Relaxed crystal structures

CoAg6Sn (R-3m), relaxed in r2SCAN:
{"group": "R-3m", "cell": {"a": 9.284, "c": 5.596}, "sites": [["Co", "3a", 0, 0, 0], ["Ag", "9d", 0.5, 0, 0.5], ["Ag", "9e", 0.5, 0, 0], ["Sn", "3b", 0, 0, 0.5]]}

CoAg6Sn (Pmmm), relaxed in r2SCAN:
{"group": "Pmmm", "cell": {"a": 4.156, "b": 4.167, "c": 79.432}, "sites": [["Co", "1a", 0, 0, 0], ["Co", "1f", 0.5, 0.5, 0], ["Co", "2q", 0, 0, 0.0322], ["Co", "2r", 0, 0.5, 0.017], ["Co", "2s", 0.5, 0, 0.0172], ["Co", "2t", 0.5, 0.5, 0.0322], ["Ag", "1c", 0, 0, 0.5], ["Ag", "1h", 0.5, 0.5, 0.5], ["Ag", "2q", 0, 0, 0.082], ["Ag", "2q", 0, 0, 0.1327], ["Ag", "2q", 0, 0, 0.1864], ["Ag", "2q", 0, 0, 0.2371], ["Ag", "2q", 0, 0, 0.2909], ["Ag", "2q", 0, 0, 0.3416], ["Ag", "2q", 0, 0, 0.3955], ["Ag", "2q", 0, 0, 0.4478], ["Ag", "2r", 0, 0.5, 0.1074], ["Ag", "2r", 0, 0.5, 0.2118], ["Ag", "2r", 0, 0.5, 0.3162], ["Ag", "2r", 0, 0.5, 0.421], ["Ag", "2r", 0, 0.5, 0.4746], ["Ag", "2s", 0.5, 0, 0.0554], ["Ag", "2s", 0.5, 0, 0.1073], ["Ag", "2s", 0.5, 0, 0.1595], ["Ag", "2s", 0.5, 0, 0.2118], ["Ag", "2s", 0.5, 0, 0.264], ["Ag", "2s", 0.5, 0, 0.3162], ["Ag", "2s", 0.5, 0, 0.3685], ["Ag", "2s", 0.5, 0, 0.4208], ["Ag", "2s", 0.5, 0, 0.4747], ["Ag", "2t", 0.5, 0.5, 0.0819], ["Ag", "2t", 0.5, 0.5, 0.1327], ["Ag", "2t", 0.5, 0.5, 0.1864], ["Ag", "2t", 0.5, 0.5, 0.2372], ["Ag", "2t", 0.5, 0.5, 0.2909], ["Ag", "2t", 0.5, 0.5, 0.3416], ["Ag", "2t", 0.5, 0.5, 0.3953], ["Sn", "2r", 0, 0.5, 0.0545], ["Sn", "2r", 0, 0.5, 0.1597], ["Sn", "2r", 0, 0.5, 0.264], ["Sn", "2r", 0, 0.5, 0.3685], ["Sn", "2t", 0.5, 0.5, 0.4477]]}

CoAg6Sn (P4/nmm), relaxed in r2SCAN:
{"group": "P4/nmm", "origin": 2, "cell": {"a": 2.965, "c": 159.392}, "sites": [["Co", "2c", 0.25, 0.25, 0.0039], ["Co", "2c", 0.75, 0.75, 0.0119], ["Co", "2c", 0.25, 0.25, 0.0202], ["Co", "2c", 0.75, 0.75, 0.0285], ["Co", "2c", 0.25, 0.25, 0.0364], ["Sn", "2c", 0.75, 0.75, 0.0478], ["Ag", "2c", 0.25, 0.25, 0.0633], ["Ag", "2c", 0.75, 0.75, 0.0758], ["Ag", "2c", 0.25, 0.25, 0.0882], ["Ag", "2c", 0.75, 0.75, 0.1006], ["Ag", "2c", 0.25, 0.25, 0.1131], ["Ag", "2c", 0.75, 0.75, 0.1255], ["Ag", "2c", 0.25, 0.25, 0.138], ["Sn", "2c", 0.75, 0.75, 0.1529], ["Ag", "2c", 0.25, 0.25, 0.1678], ["Ag", "2c", 0.75, 0.75, 0.1803], ["Ag", "2c", 0.25, 0.25, 0.1927], ["Ag", "2c", 0.75, 0.75, 0.2051], ["Ag", "2c", 0.25, 0.25, 0.2175], ["Ag", "2c", 0.75, 0.75, 0.23], ["Ag", "2c", 0.25, 0.25, 0.2425], ["Sn", "2c", 0.75, 0.75, 0.2574], ["Ag", "2c", 0.25, 0.25, 0.2723], ["Ag", "2c", 0.75, 0.75, 0.2848], ["Ag", "2c", 0.25, 0.25, 0.2972], ["Ag", "2c", 0.75, 0.75, 0.3096], ["Ag", "2c", 0.25, 0.25, 0.322], ["Ag", "2c", 0.75, 0.75, 0.3345], ["Ag", "2c", 0.25, 0.25, 0.347], ["Sn", "2c", 0.75, 0.75, 0.3619], ["Ag", "2c", 0.25, 0.25, 0.3768], ["Ag", "2c", 0.75, 0.75, 0.3893], ["Ag", "2c", 0.25, 0.25, 0.4017], ["Ag", "2c", 0.75, 0.75, 0.4141], ["Ag", "2c", 0.25, 0.25, 0.4266], ["Ag", "2c", 0.75, 0.75, 0.4391], ["Sn", "2c", 0.25, 0.25, 0.454], ["Ag", "2c", 0.75, 0.75, 0.4689], ["Ag", "2c", 0.25, 0.25, 0.4814], ["Ag", "2c", 0.75, 0.75, 0.4938]]}

CoAg6Sn (P3), relaxed in r2SCAN:
{"group": "P3", "cell": {"a": 5.06, "c": 62.025}, "sites": [["Co", "1a", 0, 0, 0.001], ["Co", "3d", 0.5042, 0.0073, -0.0035], ["Co", "1b", "1/3", "2/3", 0.025], ["Co", "3d", 0.8272, 0.66, 0.0305], ["Co", "1a", 0, 0, 0.0619], ["Co", "1c", "2/3", "1/3", 0.0623], ["Sn", "1b", "1/3", "2/3", 0.0649], ["Ag", "3d", 0.333, 0.0123, 0.1005], ["Ag", "3d", 0.6641, -0.0009, 0.1384], ["Sn", "1a", 0, 0, 0.1781], ["Ag", "1b", "1/3", "2/3", 0.1778], ["Ag", "1c", "2/3", "1/3", 0.178], ["Ag", "3d", 0.3351, -0.0003, 0.2175], ["Ag", "3d", 0.6682, 0.0018, 0.2552], ["Ag", "1a", 0, 0, 0.2945], ["Sn", "1b", "1/3", "2/3", 0.2949], ["Ag", "1c", "2/3", "1/3", 0.2946], ["Ag", "3d", 0.6686, -0.0002, 0.3339], ["Ag", "1a", 0, 0, 0.3732], ["Ag", "1b", "1/3", "2/3", 0.3732], ["Sn", "1c", "2/3", "1/3", 0.3732], ["Ag", "3d", 0.6692, 0.0003, 0.4124], ["Ag", "1a", 0, 0, 0.4516], ["Sn", "1b", "1/3", "2/3", 0.4516], ["Ag", "1c", "2/3", "1/3", 0.4516], ["Ag", "3d", 0.6691, 0.0002, 0.4908], ["Ag", "1a", 0, 0, 0.53], ["Ag", "1b", "1/3", "2/3", 0.53], ["Sn", "1c", "2/3", "1/3", 0.53], ["Ag", "3d", 0.6685, -0.0003, 0.5692], ["Ag", "1a", 0, 0, 0.6086], ["Sn", "1b", "1/3", "2/3", 0.6083], ["Ag", "1c", "2/3", "1/3", 0.6086], ["Ag", "3d", 0.6683, 0.002, 0.648], ["Ag", "3d", 0.3351, -0.0002, 0.6857], ["Sn", "1a", 0, 0, 0.7251], ["Ag", "1b", "1/3", "2/3", 0.7253], ["Ag", "1c", "2/3", "1/3", 0.7252], ["Ag", "3d", 0.6654, 0.0005, 0.7647], ["Ag", "3d", 0.3334, 0.0015, 0.8025], ["Ag", "1a", 0, 0, 0.842], ["Sn", "1b", "1/3", "2/3", 0.8421], ["Ag", "1c", "2/3", "1/3", 0.8421], ["Ag", "3d", 0.6685, 0.0016, 0.8817], ["Ag", "3d", 0.3322, -0.0008, 0.9195], ["Ag", "1a", 0, 0, 0.9586], ["Ag", "1b", "1/3", "2/3", 0.9586], ["Sn", "1c", "2/3", "1/3", 0.9591]]}

Ag6Sn (P3), no spin, relaxed in r2SCAN:
{"group": "P3", "cell": {"a": 5.107, "c": 16.851}, "sites": [["Sn", "1a", 0, 0, 0], ["Ag", "1b", "1/3", "2/3", -0.0003], ["Ag", "1c", "2/3", "1/3", 0.0006], ["Ag", "3d", 0.3355, -0.0001, 0.1441], ["Ag", "3d", 0.669, 0.002, 0.282], ["Ag", "1a", 0, 0, 0.4264], ["Sn", "1b", "1/3", "2/3", 0.4261], ["Ag", "1c", "2/3", "1/3", 0.4254], ["Ag", "3d", 0.6683, -0.0004, 0.5695], ["Ag", "1a", 0, 0, 0.7123], ["Ag", "1b", "1/3", "2/3", 0.7138], ["Sn", "1c", "2/3", "1/3", 0.7129], ["Ag", "3d", 0.6654, -0.002, 0.8566]]}

Ag6Sn (Cmmm), no spin, relaxed in r2SCAN:
{"group": "Cmmm", "cell": {"a": 28.475, "b": 4.213, "c": 4.234}, "sites": [["Ag", "2a", 0, 0, 0], ["Ag", "2c", 0.5, 0, 0.5], ["Ag", "4g", 0.569, 0, 0], ["Ag", "4h", 0.069, 0, 0.5], ["Sn", "4g", 0.1421, 0, 0], ["Ag", "4h", 0.642, 0, 0.5], ["Ag", "4g", 0.7149, 0, 0], ["Ag", "4h", 0.2155, 0, 0.5]]}

CoAg6Sn (P31m), relaxed in r2SCAN:
{"group": "P31m", "cell": {"a": 5.108, "c": 55.423}, "sites": [["Co", "3c", 0.5001, 0, 0], ["Sn", "1a", 0, 0, -0.0028], ["Sn", "2b", "1/3", "2/3", 0.0406], ["Co", "3c", 0.4997, 0, 0.0784], ["Sn", "1a", 0, 0, 0.0784], ["Sn", "2b", "1/3", "2/3", 0.1167], ["Co", "3c", 0.4985, 0, 0.1551], ["Sn", "1a", 0, 0, 0.1554], ["Sn", "2b", "1/3", "2/3", 0.1933], ["Ag", "3c", 0.3307, 0, 0.237], ["Ag", "3c", 0.6678, 0, 0.2791], ["Ag", "1a", 0, 0, 0.3215], ["Ag", "2b", "1/3", "2/3", 0.3211], ["Ag", "3c", 0.3341, 0, 0.3634], ["Ag", "3c", 0.667, 0, 0.4055], ["Ag", "1a", 0, 0, 0.4477], ["Ag", "2b", "1/3", "2/3", 0.4476], ["Ag", "3c", 0.3334, 0, 0.4897], ["Ag", "3c", 0.6668, 0, 0.5319], ["Ag", "1a", 0, 0, 0.574], ["Ag", "2b", "1/3", "2/3", 0.574], ["Ag", "3c", 0.3333, 0, 0.6161], ["Ag", "3c", 0.6667, 0, 0.6582], ["Ag", "1a", 0, 0, 0.7003], ["Ag", "2b", "1/3", "2/3", 0.7003], ["Ag", "3c", 0.3332, 0, 0.7424], ["Ag", "3c", 0.6666, 0, 0.7845], ["Ag", "1a", 0, 0, 0.8265], ["Ag", "2b", "1/3", "2/3", 0.8266], ["Ag", "3c", 0.3313, 0, 0.8688], ["Ag", "3c", 0.6514, 0, 0.911], ["Ag", "1a", 0, 0, 0.9487], ["Ag", "2b", "1/3", "2/3", 0.9565]]}

CoAg6Sn (Pmmn), relaxed in r2SCAN:
{"group": "Pmmn", "origin": 2, "cell": {"a": 2.947, "b": 2.947, "c": 163.279}, "sites": [["Co", "2a", 0.25, 0.25, 0.0039], ["Co", "2a", 0.25, 0.25, 0.0198], ["Co", "2a", 0.25, 0.25, 0.0359], ["Co", "2a", 0.25, 0.25, 0.9721], ["Co", "2a", 0.25, 0.25, 0.9883], ["Ag", "2b", 0.25, 0.75, 0.1379], ["Ag", "2b", 0.25, 0.75, 0.1625], ["Ag", "2b", 0.25, 0.75, 0.187], ["Ag", "2b", 0.25, 0.75, 0.2116], ["Ag", "2b", 0.25, 0.75, 0.2361], ["Ag", "2b", 0.25, 0.75, 0.2607], ["Ag", "2b", 0.25, 0.75, 0.2852], ["Ag", "2b", 0.25, 0.75, 0.3098], ["Ag", "2b", 0.25, 0.75, 0.3343], ["Ag", "2b", 0.25, 0.75, 0.3589], ["Ag", "2b", 0.25, 0.75, 0.3834], ["Ag", "2b", 0.25, 0.75, 0.408], ["Ag", "2b", 0.25, 0.75, 0.4325], ["Ag", "2b", 0.25, 0.75, 0.457], ["Ag", "2b", 0.25, 0.75, 0.4816], ["Ag", "2b", 0.25, 0.75, 0.5061], ["Ag", "2b", 0.25, 0.75, 0.5307], ["Ag", "2b", 0.25, 0.75, 0.5552], ["Ag", "2b", 0.25, 0.75, 0.5798], ["Ag", "2b", 0.25, 0.75, 0.6043], ["Ag", "2b", 0.25, 0.75, 0.6289], ["Ag", "2b", 0.25, 0.75, 0.6534], ["Ag", "2b", 0.25, 0.75, 0.678], ["Ag", "2b", 0.25, 0.75, 0.7025], ["Ag", "2b", 0.25, 0.75, 0.727], ["Ag", "2b", 0.25, 0.75, 0.7516], ["Ag", "2b", 0.25, 0.75, 0.7761], ["Ag", "2b", 0.25, 0.75, 0.8007], ["Ag", "2b", 0.25, 0.75, 0.8252], ["Ag", "2b", 0.25, 0.75, 0.8498], ["Sn", "2a", 0.25, 0.25, 0.8778], ["Sn", "2a", 0.25, 0.25, 0.8968], ["Sn", "2a", 0.25, 0.25, 0.9156], ["Sn", "2a", 0.25, 0.25, 0.935], ["Sn", "2a", 0.25, 0.25, 0.9535]]}

CoAg6Sn (Pmmn), relaxed in r2SCAN:
{"group": "Pmmn", "origin": 2, "cell": {"a": 4.143, "b": 4.149, "c": 47.935}, "sites": [["Co", "2a", 0.25, 0.25, 0.0265], ["Co", "2a", 0.25, 0.25, 0.9735], ["Co", "2b", 0.25, 0.75, 0.0009], ["Ag", "2a", 0.25, 0.25, 0.1091], ["Ag", "2a", 0.25, 0.25, 0.1961], ["Ag", "2a", 0.25, 0.25, 0.2834], ["Ag", "2a", 0.25, 0.25, 0.3732], ["Ag", "2a", 0.25, 0.25, 0.4578], ["Ag", "2a", 0.25, 0.25, 0.5422], ["Ag", "2a", 0.25, 0.25, 0.6268], ["Ag", "2a", 0.25, 0.25, 0.7163], ["Ag", "2a", 0.25, 0.25, 0.8914], ["Ag", "2b", 0.25, 0.75, 0.0649], ["Ag", "2b", 0.25, 0.75, 0.1509], ["Ag", "2b", 0.25, 0.75, 0.2409], ["Ag", "2b", 0.25, 0.75, 0.4157], ["Ag", "2b", 0.25, 0.75, 0.5], ["Ag", "2b", 0.25, 0.75, 0.5845], ["Ag", "2b", 0.25, 0.75, 0.6717], ["Ag", "2b", 0.25, 0.75, 0.7589], ["Ag", "2b", 0.25, 0.75, 0.8483], ["Sn", "2a", 0.25, 0.25, 0.8038], ["Sn", "2b", 0.25, 0.75, 0.3283], ["Sn", "2b", 0.25, 0.75, 0.9373]]}
